Relaxed surfaces of Ba3YB3O9 (R-3)

Miller indices refer to the conventional cell with roughly a = 12.8 Å, c = 9.5 Å. A slab's termination, or an adsorbate's site, needn't be the most stable one. Unless it was free, the lattice is the bulk crystal's, which may come from another functional.

A (11-20) slab (12 B, 12 Ba, 36 O and 4 Y atoms), relaxed in r2SCAN with the first 34 atoms held:
64
Lattice="8.1066 0 0 3.7739 8.8055 0 0 0 28.8459" pbc="T T F"
Y 0 0 11.197
Y 1.887 4.403 11.197
O 4.06 4.758 11.593
O 7.042 1.973 11.699
B 4.873 5.878 11.707
Ba 4.364 1.86 11.859
O 1.756 0.764 12.466
O 9.29 5.991 12.608
O 5.729 6.006 12.766
B 9.59 7.33 12.816
O 8.588 8.255 12.923
O 1.96 3.085 13.004
O 10.924 7.699 12.968
B 1.478 1.823 13.326
Ba 7.423 4.023 13.705
O 5.147 2.782 14.353
Ba 3.403 5.234 14.367
O 0.794 1.621 14.493
Ba 6.311 7.974 14.479
Ba 6.623 0.38 15.141
B 4.462 2.58 15.52
O 3.98 1.318 15.842
O 9.233 4.953 15.922
O 6.897 5.51 15.878
B 8.23 5.878 16.03
O 3.985 7.202 16.08
O 8.531 7.218 16.238
O 4.184 3.639 16.38
Ba 1.576 2.543 16.987
O 7.005 2.43 17.147
B 4.841 7.331 17.139
O 5.654 8.451 17.253
Y 4.053 0 17.649
Y 5.94 4.403 17.649
O 10.765 7.397 7.881
Ba 5.865 0.941 8.184
Ba 4.273 4.852 8.883
B 10.314 7.103 9.107
O 3.515 0.635 9.374
B 2.399 1.469 9.522
O 10.035 5.822 9.535
O 1.116 1 9.565
O 6.065 2.956 9.72
O 2.696 2.84 9.754
O 10.037 8.141 10.035
B 6.997 3.018 10.744
O 4.869 6.78 10.651
Ba 7.524 7.046 10.68
O 7.76 4.145 10.952
O 6.286 0.257 17.894
B 7.05 1.385 18.102
Ba 10.297 6.162 18.165
O 4.845 6.429 18.195
O 7.783 5.067 18.81
O 7.982 1.447 19.125
O 3.244 1.563 19.092
B 3.541 2.934 19.324
O 4.825 3.403 19.281
O 7.786 7.387 19.311
O 2.425 3.768 19.472
B 7.506 6.105 19.739
Ba 5.441 8.356 19.963
Ba 8.182 3.462 20.662
O 7.055 5.812 20.965

A (11-20) slab (12 B, 12 Ba, 36 O and 4 Y atoms), relaxed in r2SCAN with the first 47 atoms held:
64
Lattice="8.1066 0 0 3.7739 8.8055 0 0 0 28.8459" pbc="T T F"
O 10.765 7.397 6.631
Ba 5.865 0.941 6.934
Ba 4.273 4.852 7.633
B 10.314 7.103 7.857
O 3.515 0.635 8.124
O 1.116 1 8.315
B 2.399 1.469 8.272
O 10.035 5.822 8.285
O 2.696 2.84 8.504
O 6.065 2.956 8.47
O 10.037 8.141 8.785
O 4.869 6.78 9.401
Ba 7.524 7.046 9.43
B 6.997 3.018 9.494
O 7.76 4.145 9.702
Y 0 0 9.947
Y 1.887 4.403 9.947
O 4.06 4.758 10.343
O 7.042 1.973 10.449
B 4.873 5.878 10.457
Ba 4.364 1.86 10.609
O 1.756 0.764 11.216
O 9.29 5.991 11.358
O 5.729 6.006 11.516
B 9.59 7.33 11.566
O 10.924 7.699 11.718
O 8.588 8.255 11.673
O 1.96 3.085 11.754
B 1.478 1.823 12.076
Ba 7.423 4.023 12.455
O 5.147 2.782 13.103
Ba 3.403 5.234 13.117
O 0.794 1.621 13.243
Ba 6.311 7.974 13.229
Ba 6.623 0.38 13.891
B 4.462 2.58 14.27
O 3.98 1.318 14.592
O 6.897 5.51 14.628
O 9.233 4.953 14.672
B 8.23 5.878 14.78
O 3.985 7.202 14.83
O 8.531 7.218 14.988
O 4.184 3.639 15.13
Ba 1.576 2.543 15.737
O 7.005 2.43 15.897
B 4.841 7.331 15.889
O 5.654 8.451 16.003
Y 5.877 4.372 16.413
Y 4.18 0.108 16.459
O 6.369 0.252 16.679
B 7.099 1.409 16.868
Ba 10.284 6.16 16.9
O 4.835 6.415 16.94
O 7.763 5.068 17.551
O 8.015 1.51 17.891
O 3.232 1.572 17.874
O 7.846 7.4 18.022
B 3.524 2.94 18.111
O 4.817 3.385 18.064
O 2.422 3.782 18.257
B 7.499 6.132 18.447
Ba 5.454 8.329 18.683
Ba 8.164 3.511 19.428
O 6.992 5.884 19.665

A (11-20) slab with F added as an adsorbate (12 B, 12 Ba, 1 F, 36 O and 4 Y atoms, net moment 1 μB), relaxed in r2SCAN with the first 47 atoms held:
65
Lattice="8.1066 0 0 3.7739 8.8055 0 0 0 28.8459" pbc="T T F"
O 10.765 7.397 6.631
Ba 5.865 0.941 6.934
Ba 4.273 4.852 7.633
B 10.314 7.103 7.857
O 3.515 0.635 8.124
O 1.116 1 8.315
B 2.399 1.469 8.272
O 10.035 5.822 8.285
O 2.696 2.84 8.504
O 6.065 2.956 8.47
O 10.037 8.141 8.785
O 4.869 6.78 9.401
Ba 7.524 7.046 9.43
B 6.997 3.018 9.494
O 7.76 4.145 9.702
Y 0 0 9.947
Y 1.887 4.403 9.947
O 4.06 4.758 10.343
O 7.042 1.973 10.449
B 4.873 5.878 10.457
Ba 4.364 1.86 10.609
O 1.756 0.764 11.216
O 9.29 5.991 11.358
O 5.729 6.006 11.516
B 9.59 7.33 11.566
O 10.924 7.699 11.718
O 8.588 8.255 11.673
O 1.96 3.085 11.754
B 1.478 1.823 12.076
Ba 7.423 4.023 12.455
O 5.147 2.782 13.103
Ba 3.403 5.234 13.117
O 0.794 1.621 13.243
Ba 6.311 7.974 13.229
Ba 6.623 0.38 13.891
B 4.462 2.58 14.27
O 3.98 1.318 14.592
O 6.897 5.51 14.628
O 9.233 4.953 14.672
B 8.23 5.878 14.78
O 3.985 7.202 14.83
O 8.531 7.218 14.988
O 4.184 3.639 15.13
Ba 1.576 2.543 15.737
O 7.005 2.43 15.897
B 4.841 7.331 15.889
O 5.654 8.451 16.003
Y 5.904 4.408 16.368
Y 4.117 0.027 16.46
O 6.31 0.257 16.634
B 7.086 1.384 16.827
O 4.848 6.385 16.909
Ba 10.295 6.206 16.953
O 7.7 4.986 17.672
O 8.02 1.46 17.817
O 3.351 1.581 17.881
O 2.776 3.857 17.993
B 3.742 2.897 18.055
O 7.9 7.336 18.084
O 5.067 3.247 18.179
B 7.419 6.103 18.462
Ba 5.39 8.549 18.953
Ba 7.374 3.157 19.623
O 6.706 5.952 19.602
F 0.642 1.328 20.637

A (11-20) slab (12 B, 12 Ba, 36 O and 4 Y atoms), relaxed in r2SCAN with the first 47 atoms held:
64
Lattice="8.1066 0 0 3.7739 8.8055 0 0 0 28.8459" pbc="T T F"
O 10.765 7.397 6.631
Ba 5.865 0.941 6.934
Ba 4.273 4.852 7.633
B 10.314 7.103 7.857
O 3.515 0.635 8.124
O 1.116 1 8.315
B 2.399 1.469 8.272
O 10.035 5.822 8.285
O 2.696 2.84 8.504
O 6.065 2.956 8.47
O 10.037 8.141 8.785
O 4.869 6.78 9.401
Ba 7.524 7.046 9.43
B 6.997 3.018 9.494
O 7.76 4.145 9.702
Y 0 0 9.947
Y 1.887 4.403 9.947
O 4.06 4.758 10.343
O 7.042 1.973 10.449
B 4.873 5.878 10.457
Ba 4.364 1.86 10.609
O 1.756 0.764 11.216
O 9.29 5.991 11.358
O 5.729 6.006 11.516
B 9.59 7.33 11.566
O 10.924 7.699 11.718
O 8.588 8.255 11.673
O 1.96 3.085 11.754
B 1.478 1.823 12.076
Ba 7.423 4.023 12.455
O 5.147 2.782 13.103
Ba 3.403 5.234 13.117
O 0.794 1.621 13.243
Ba 6.311 7.974 13.229
Ba 6.623 0.38 13.891
B 4.462 2.58 14.27
O 3.98 1.318 14.592
O 6.897 5.51 14.628
O 9.233 4.953 14.672
B 8.23 5.878 14.78
O 3.985 7.202 14.83
O 8.531 7.218 14.988
O 4.184 3.639 15.13
Ba 1.576 2.543 15.737
O 7.005 2.43 15.897
B 4.841 7.331 15.889
O 5.654 8.451 16.003
Y 5.882 4.407 16.335
Y 4.185 0.068 16.458
O 6.367 0.257 16.68
B 7.073 1.428 16.89
O 4.838 6.41 16.933
Ba 10.25 6.138 16.97
O 7.627 5.021 17.698
O 3.316 1.564 17.855
O 2.687 3.861 17.944
O 7.92 1.563 17.967
B 3.658 2.922 18.01
O 5.016 3.255 18.128
O 7.838 7.37 18.056
B 7.353 6.152 18.492
Ba 5.408 8.415 18.674
Ba 7.026 3.431 19.547
O 6.635 6.031 19.635

A (11-20) slab with F added as an adsorbate (12 B, 12 Ba, 1 F, 36 O and 4 Y atoms, net moment 1 μB), relaxed in HSE06+D4 with the first 47 atoms held:
65
Lattice="8.1066 0 0 3.7739 8.8055 0 0 0 28.8459" pbc="T T F"
O 10.765 7.397 6.631
Ba 5.865 0.941 6.934
Ba 4.273 4.852 7.633
B 10.314 7.103 7.857
O 3.515 0.635 8.124
O 1.116 1 8.315
B 2.399 1.469 8.272
O 10.035 5.822 8.285
O 2.696 2.84 8.504
O 6.065 2.956 8.47
O 10.037 8.141 8.785
O 4.869 6.78 9.401
Ba 7.524 7.046 9.43
B 6.997 3.018 9.494
O 7.76 4.145 9.702
Y 0 0 9.947
Y 1.887 4.403 9.947
O 4.06 4.758 10.343
O 7.042 1.973 10.449
B 4.873 5.878 10.457
Ba 4.364 1.86 10.609
O 1.756 0.764 11.216
O 9.29 5.991 11.358
O 5.729 6.006 11.516
B 9.59 7.33 11.566
O 10.924 7.699 11.718
O 8.588 8.255 11.673
O 1.96 3.085 11.754
B 1.478 1.823 12.076
Ba 7.423 4.023 12.455
O 5.147 2.782 13.103
Ba 3.403 5.234 13.117
O 0.794 1.621 13.243
Ba 6.311 7.974 13.229
Ba 6.623 0.38 13.891
B 4.462 2.58 14.27
O 3.98 1.318 14.592
O 6.897 5.51 14.628
O 9.233 4.953 14.672
B 8.23 5.878 14.78
O 3.985 7.202 14.83
O 8.531 7.218 14.988
O 4.184 3.639 15.13
Ba 1.576 2.543 15.737
O 7.005 2.43 15.897
B 4.841 7.331 15.889
O 5.654 8.451 16.003
Y 5.952 4.425 16.344
Y 4.109 0.007 16.443
O 6.301 0.264 16.624
B 7.097 1.379 16.818
Ba 10.274 6.276 16.905
O 4.843 6.376 16.893
O 7.779 4.963 17.606
O 8.042 1.446 17.788
O 3.322 1.577 17.859
O 7.903 7.313 18.005
B 3.797 2.814 18.088
O 5.081 3.236 18.16
O 2.929 3.884 18.177
B 7.449 6.069 18.436
Ba 5.436 8.448 18.96
Ba 7.448 3.221 19.592
O 6.754 5.895 19.561
F 0.777 1.372 20.554

A (11-20) slab with F added as an adsorbate (12 B, 12 Ba, 1 F, 36 O and 4 Y atoms, net moment 1 μB), relaxed in HSE06+D4 with the first 47 atoms held:
65
Lattice="8.1066 0 0 3.7739 8.8055 0 0 0 28.8459" pbc="T T F"
O 10.765 7.397 6.631
Ba 5.865 0.941 6.934
Ba 4.273 4.852 7.633
B 10.314 7.103 7.857
O 3.515 0.635 8.124
O 1.116 1 8.315
B 2.399 1.469 8.272
O 10.035 5.822 8.285
O 2.696 2.84 8.504
O 6.065 2.956 8.47
O 10.037 8.141 8.785
O 4.869 6.78 9.401
Ba 7.524 7.046 9.43
B 6.997 3.018 9.494
O 7.76 4.145 9.702
Y 0 0 9.947
Y 1.887 4.403 9.947
O 4.06 4.758 10.343
O 7.042 1.973 10.449
B 4.873 5.878 10.457
Ba 4.364 1.86 10.609
O 1.756 0.764 11.216
O 9.29 5.991 11.358
O 5.729 6.006 11.516
B 9.59 7.33 11.566
O 10.924 7.699 11.718
O 8.588 8.255 11.673
O 1.96 3.085 11.754
B 1.478 1.823 12.076
Ba 7.423 4.023 12.455
O 5.147 2.782 13.103
Ba 3.403 5.234 13.117
O 0.794 1.621 13.243
Ba 6.311 7.974 13.229
Ba 6.623 0.38 13.891
B 4.462 2.58 14.27
O 3.98 1.318 14.592
O 6.897 5.51 14.628
O 9.233 4.953 14.672
B 8.23 5.878 14.78
O 3.985 7.202 14.83
O 8.531 7.218 14.988
O 4.184 3.639 15.13
Ba 1.576 2.543 15.737
O 7.005 2.43 15.897
B 4.841 7.331 15.889
O 5.654 8.451 16.003
Y 4.115 0.05 16.43
Y 5.854 4.384 16.359
O 6.293 0.26 16.607
B 7.053 1.385 16.805
Ba 10.343 6.162 16.92
O 4.858 6.392 16.908
O 7.963 1.456 17.822
O 3.335 1.577 17.819
O 2.737 3.874 17.842
O 7.552 4.985 17.807
B 3.697 2.928 17.973
O 5.045 3.24 18.139
O 7.918 7.353 18.129
B 7.41 6.154 18.459
Ba 5.35 8.714 18.86
Ba 7.168 3.003 19.59
O 6.715 6.147 19.665
F 8.588 1.264 20.644

A (11-20) slab (12 B, 12 Ba, 36 O and 4 Y atoms), relaxed in HSE06+D4 with the first 47 atoms held:
64
Lattice="8.1066 0 0 3.7739 8.8055 0 0 0 28.8459" pbc="T T F"
O 10.765 7.397 6.631
Ba 5.865 0.941 6.934
Ba 4.273 4.852 7.633
B 10.314 7.103 7.857
O 3.515 0.635 8.124
O 1.116 1 8.315
B 2.399 1.469 8.272
O 10.035 5.822 8.285
O 2.696 2.84 8.504
O 6.065 2.956 8.47
O 10.037 8.141 8.785
O 4.869 6.78 9.401
Ba 7.524 7.046 9.43
B 6.997 3.018 9.494
O 7.76 4.145 9.702
Y 0 0 9.947
Y 1.887 4.403 9.947
O 4.06 4.758 10.343
O 7.042 1.973 10.449
B 4.873 5.878 10.457
Ba 4.364 1.86 10.609
O 1.756 0.764 11.216
O 9.29 5.991 11.358
O 5.729 6.006 11.516
B 9.59 7.33 11.566
O 10.924 7.699 11.718
O 8.588 8.255 11.673
O 1.96 3.085 11.754
B 1.478 1.823 12.076
Ba 7.423 4.023 12.455
O 5.147 2.782 13.103
Ba 3.403 5.234 13.117
O 0.794 1.621 13.243
Ba 6.311 7.974 13.229
Ba 6.623 0.38 13.891
B 4.462 2.58 14.27
O 3.98 1.318 14.592
O 6.897 5.51 14.628
O 9.233 4.953 14.672
B 8.23 5.878 14.78
O 3.985 7.202 14.83
O 8.531 7.218 14.988
O 4.184 3.639 15.13
Ba 1.576 2.543 15.737
O 7.005 2.43 15.897
B 4.841 7.331 15.889
O 5.654 8.451 16.003
Y 5.882 4.408 16.315
Y 4.185 0.066 16.443
O 6.356 0.261 16.651
B 7.066 1.422 16.876
Ba 10.256 6.139 16.945
O 4.836 6.411 16.923
O 7.616 5.025 17.672
O 3.318 1.568 17.826
O 2.676 3.856 17.898
O 7.905 1.544 17.956
B 3.652 2.925 17.976
O 7.836 7.369 18.029
O 5.003 3.268 18.101
B 7.349 6.154 18.461
Ba 5.417 8.414 18.645
Ba 7.012 3.439 19.498
O 6.634 6.034 19.602

A (11-20) slab (12 B, 12 Ba, 36 O and 4 Y atoms), relaxed in r2SCAN with the first 22 atoms held:
64
Lattice="8.1066 0 0 3.7739 8.8055 0 0 0 28.8459" pbc="T T F"
O 1.756 0.764 12.466
O 9.29 5.991 12.608
O 5.729 6.006 12.766
B 9.59 7.33 12.816
O 8.588 8.255 12.923
O 1.96 3.085 13.004
O 10.924 7.699 12.968
B 1.478 1.823 13.326
Ba 7.423 4.023 13.705
O 5.147 2.782 14.353
Ba 3.403 5.234 14.367
O 0.794 1.621 14.493
Ba 6.311 7.974 14.479
Ba 6.623 0.38 15.141
B 4.462 2.58 15.52
O 3.98 1.318 15.842
O 9.233 4.953 15.922
O 6.897 5.51 15.878
B 8.23 5.878 16.03
O 3.985 7.202 16.08
O 8.531 7.218 16.238
O 4.184 3.639 16.38
O 10.889 7.308 7.951
Ba 6.001 0.95 8.22
Ba 4.212 4.947 8.828
B 10.319 7.069 9.143
O 3.616 0.68 9.351
O 1.201 0.925 9.488
B 2.464 1.455 9.475
O 6.063 3.159 9.486
O 9.921 5.809 9.542
O 2.67 2.831 9.733
O 10.074 8.124 10.046
B 6.943 3.139 10.542
O 4.873 6.76 10.657
Ba 7.529 7.071 10.683
O 7.66 4.258 10.906
Y 0.087 0.015 11.143
Y 9.855 4.314 11.125
O 7.035 2.004 11.356
O 4.007 4.758 11.605
B 4.867 5.842 11.712
Ba 4.373 1.929 11.839
Ba 1.568 2.474 17.007
B 4.847 7.366 17.134
O 5.707 8.451 17.241
O 7.012 2.399 17.49
Y 4.192 0.089 17.72
Y 5.853 4.388 17.703
O 6.387 0.144 17.94
Ba 10.292 6.138 18.162
O 4.841 6.449 18.189
B 7.103 1.264 18.304
O 7.747 5.084 18.8
O 3.27 1.572 19.113
O 7.899 7.399 19.304
O 7.984 1.244 19.36
B 3.476 2.948 19.371
O 4.739 3.478 19.358
O 2.324 3.723 19.495
B 7.502 6.139 19.703
Ba 5.502 8.262 20.018
Ba 8.046 3.453 20.626
O 6.932 5.901 20.895

A (02-21) slab (18 B, 18 Ba, 54 O and 6 Y atoms), relaxed in r2SCAN with the first 40 atoms held:
96
Lattice="9.8137 0 0 -1.3279 9.7235 0 0 0 30.3953" pbc="T T F"
B 4.562 5.26 12.425
O 2.047 9.07 12.727
O 5.482 4.306 12.841
O 4.683 6.561 12.832
O 8.432 3.605 12.934
Ba 3.321 2.337 13.057
Ba 1.713 6.191 13.141
O 0.96 3.538 13.416
O 6.055 1.407 13.526
B -0.313 3.099 13.661
O -0.757 7.54 13.814
O 6.245 9.327 13.926
B 1.785 9.156 14.067
Y 0 0 14.245
B 6.701 0.567 14.424
O 2.24 0.396 14.565
O 9.243 2.183 14.677
B 8.798 6.625 14.83
O 2.431 8.316 14.965
O 7.526 6.186 15.075
Ba 6.773 3.532 15.35
Ba 5.165 7.386 15.434
O 3.004 5.417 15.65
O 0.054 6.119 15.557
O 3.803 3.163 15.659
O 6.438 0.654 15.764
B 3.924 4.463 16.066
Ba 0.996 3.488 16.424
O 8.396 9.135 16.465
Y 1.79 7.003 16.659
Ba 3.911 0.794 16.894
O 4.997 4.871 16.853
B -0.344 9.542 17.252
O 8.282 3.629 17.554
O 1.104 1.12 17.659
O 0.575 8.588 17.668
O 3.525 7.887 17.761
Ba 8.228 6.62 17.884
Ba 7.947 0.75 17.968
O 5.867 7.82 18.243
O 5.122 8.918 7.735
Ba 5.853 1.67 8.049
O 6.018 4.654 8.043
Ba 6.982 7.217 8.369
B 4.173 8.465 8.626
O 3.745 2.941 8.909
O -0.189 6.952 8.869
O 3.184 9.275 9.124
B 6.601 4.323 9.223
O 1.618 5.326 9.247
O 4.382 7.217 9.233
Y 3.832 5.117 9.422
O 7.508 3.305 9.455
B 0.533 6.101 9.648
B 3.655 2.207 10.062
O 6.145 4.978 10.362
Ba 0.665 8.976 10.382
O 2.453 1.812 10.578
Ba 0.307 3.268 10.569
O 7.313 8.549 10.718
O 4.841 1.933 10.761
O 7.86 1.057 11.022
O 0.182 5.992 11.018
B 8.798 0.085 11.265
Ba 4.509 8.996 11.549
Y 6.674 2.822 11.632
O 3.488 4.862 11.634
O 0.103 0.385 12.039
Ba 7.487 6.334 12.139
O 1.135 5.782 18.435
B 4.59 7.389 18.478
B 8.023 3.743 18.88
O 2.676 3.995 18.907
O 5.701 1.911 19.141
Y 4.889 4.33 19.164
O 7.187 4.73 19.385
B 1.74 4.934 19.359
O 3.616 0.79 19.542
O 4.334 6.477 19.512
O 8.594 2.863 19.805
B 4.913 0.971 19.851
Ba 1.706 8.023 20.105
Ba 1.421 2.036 20.246
O 8.278 7.68 20.611
O 1.34 4.968 20.661
O 5.566 0.234 20.832
O 8.684 0.18 20.951
B 8.47 9.02 20.969
Y 7.076 1.896 21.113
O 5.322 3.547 21.288
Ba 5.745 7.732 21.258
O -0.1 9.451 21.291
Ba 8.807 5.305 21.655
B 6.176 4.211 22.16
O 6.207 5.542 22.374
O 7.261 3.415 22.619

A (3-2-12) slab (24 B, 24 Ba, 72 O and 8 Y atoms), relaxed in r2SCAN:
128
Lattice="9.8137 0 0 -3.579 14.8143 0 0 0 28.3596" pbc="T T F"
O -0.764 9.935 8.53
O 5.878 11.206 8.452
O 8.48 0.617 8.597
O 7.257 3.224 8.737
O 4.385 6.468 8.721
O 1.437 2.197 8.839
Ba 2.91 4.48 9.049
O -0.163 5.15 9.001
B 6.155 2.519 9.084
Ba 0.649 7.912 9.088
B 7.343 0.201 9.19
O 1.175 11.204 9.156
O 6.224 1.1 9.323
B -0.142 10.908 9.29
Ba 6.436 13.417 9.319
O 5 3.131 9.414
B 4.272 7.64 9.42
Y 9.179 2.521 9.454
Y 7.046 9.881 9.495
Ba 6.727 5.764 9.57
O 3.605 13.778 9.744
O 3.055 8.143 9.848
O 5.44 8.327 9.754
Ba 3.648 10.743 9.786
Ba 0.907 13.768 9.774
B 2.062 1.588 9.909
O 2.273 0.247 9.994
B 0.142 5.054 10.318
O -0.918 11.574 10.269
O -1.687 7.893 10.673
O 1.202 5.706 10.895
O 2.391 2.42 10.991
O -0.487 4.114 11.126
O 5.962 10.843 11.234
O 9.128 1.278 11.395
O 0.19 8.997 11.646
B -0.922 8.153 11.797
Ba 5.033 2.582 12.013
O 3.578 4.973 12.094
O 5.91 5.443 12.072
B 6.746 11.59 12.068
O 2.343 11.626 12.221
O 6.513 12.93 12.245
O 1.213 14.72 12.223
Y 1.647 3.903 12.483
Y 0.072 11.095 12.502
Ba 3.939 14.026 12.453
B 8.827 1.994 12.554
B 4.67 5.6 12.647
Ba 2.111 7.455 12.603
Ba 1.729 0.266 12.712
Ba 5.962 8.519 12.735
O -2.13 10.902 12.839
O 7.522 2.152 12.952
O -1.222 7.607 13.016
O 3.435 9.636 13.036
B 3.194 10.976 13.11
O 0.055 2.473 13.34
Ba 8.106 4.916 13.39
B 1.045 14.021 13.398
O -0.05 13.187 13.546
O 4.487 6.471 13.725
O 2.973 2.625 13.911
O 3.807 11.715 14.13
O 1.1 5.149 14.229
O 1.934 14.239 14.448
O 0.419 10.393 14.635
O 4.957 3.678 14.813
B 3.862 2.843 14.961
Ba 6.615 11.948 14.969
O 4.852 14.392 15.02
B 1.713 5.888 15.249
O 1.472 7.229 15.324
O 6.129 9.257 15.343
O -2.616 14.712 15.408
O 7.037 5.962 15.52
Ba 6.757 1.784 15.647
Ba -1.055 8.345 15.625
B 0.237 11.265 15.713
B 9.472 0.056 15.805
Ba 2.796 9.41 15.756
Ba 0.968 2.838 15.906
Y 4.835 5.769 15.858
Y 3.26 12.962 15.876
O 3.694 2.145 16.137
O 8.208 3.935 16.114
O 2.564 5.239 16.139
B 7.974 5.274 16.292
O -1.003 11.421 16.288
O 1.329 11.892 16.266
Ba -0.126 14.282 16.346
B 5.829 8.711 16.563
O 4.717 7.868 16.713
O 9.171 0.772 16.965
O -1.055 6.022 17.126
O 5.394 12.75 17.233
O 2.516 14.444 17.369
O 3.705 11.159 17.465
O 6.594 8.972 17.687
B 4.765 11.811 18.042
O 5.824 5.29 18.09
O 6.212 1.804 18.365
B 6.424 0.462 18.45
O 1.851 8.721 18.512
O 1.302 3.087 18.616
Ba 3.999 3.097 18.586
Ba 1.258 6.121 18.574
O -0.534 8.537 18.605
Ba -1.82 11.101 18.789
Y 7.675 6.984 18.865
B 0.635 9.224 18.94
O -0.093 13.734 18.946
Y 5.542 14.343 18.905
O 2.262 0.95 19.036
Ba 8.284 3.448 19.041
B 5.049 5.957 19.07
B 1.143 1.849 19.169
O 3.732 5.661 19.203
Ba 4.258 8.952 19.272
Ba 1.997 12.384 19.31
B -1.248 14.346 19.276
O 5.07 11.714 19.359
O 3.47 14.667 19.52
O 0.522 10.397 19.638
O -2.35 13.64 19.622
O 0.006 1.433 19.763
O 5.671 6.93 19.83
O -0.971 5.659 19.907

A (10-11) slab (12 B, 12 Ba, 36 O and 4 Y atoms), relaxed in r2SCAN with the first 23 atoms held:
64
Lattice="8.1066 0 0 -2.1664 7.8118 0 0 0 29.7029" pbc="T T F"
O 2.98 6.772 12.495
O 4.06 2.354 12.572
B 2.296 5.694 12.986
Ba 7.423 0.196 13.155
B 4.873 2.891 13.561
O 4.839 4.266 13.78
Ba -0.59 4.462 13.783
O 1.184 2.211 14.162
O 5.729 2.088 14.265
O 2.018 5.581 14.346
Ba 3.403 0.331 14.529
O -1.04 6.7 15.174
B 1.484 2.794 15.386
O 4.73 7.05 15.608
Y 3.774 4.963 15.692
O 2.818 2.875 15.777
B 6.064 7.132 15.998
O 0.481 3.226 16.211
Ba 6.311 1.783 16.856
O 5.53 4.345 17.039
O 3.985 0.025 17.12
O -1.742 7.715 17.222
O 2.709 5.66 17.605
O 4.783 6.996 7.343
B 3.831 6.541 8.035
O 0.898 2.6 8.323
Y 0.413 0.463 8.428
O 2.64 1.063 8.38
B 2.162 2.258 8.825
O 2.937 6.119 8.812
Ba 0.486 4.66 9.701
O -0.889 6.802 9.682
O 2.688 2.938 9.907
O 6.069 2.979 9.968
O 7.12 0.831 10.073
Ba 4.392 0.702 10.304
B 7.023 2.177 10.48
Ba 4.486 4.751 10.999
B -0.878 7.006 11.065
O -0.201 2.633 11.442
O 1.888 0.311 11.609
O -1.444 6.042 11.83
Y 1.904 2.492 12.12
O 1.827 4.726 12.089
Ba 0.011 5.485 17.703
B 2.677 7.037 17.826
Ba 2.297 1.966 18.386
B 5.288 4.236 18.42
O 3.488 7.567 18.804
O 4.604 3.178 18.919
O 5.813 5.221 19.229
O -0.356 1.904 19.435
Y 5.667 7.475 19.411
O 0.764 3.992 19.843
O -0.255 7.336 19.828
B -0.117 3.012 20.266
Ba 3.142 5.221 20.447
B 2.854 0.045 20.748
O 3.025 1.388 20.821
Ba 5.523 1.286 21.213
O 4.959 6.936 21.352
O -0.802 3.122 21.451
O 1.404 6.946 21.494
Ba -0.885 5.566 21.761
